Relaxed crystal structures

Zr6ZnGa (P4/mmm), relaxed in r2SCAN:
{"group": "P4/mmm", "cell": {"a": 4.345, "c": 8.681}, "sites": [["Zn", "1a", 0, 0, 0], ["Ga", "1b", 0, 0, 0.5], ["Zr", "1c", 0.5, 0.5, 0], ["Zr", "1d", 0.5, 0.5, 0.5], ["Zr", "4i", 0, 0.5, 0.2504]]}
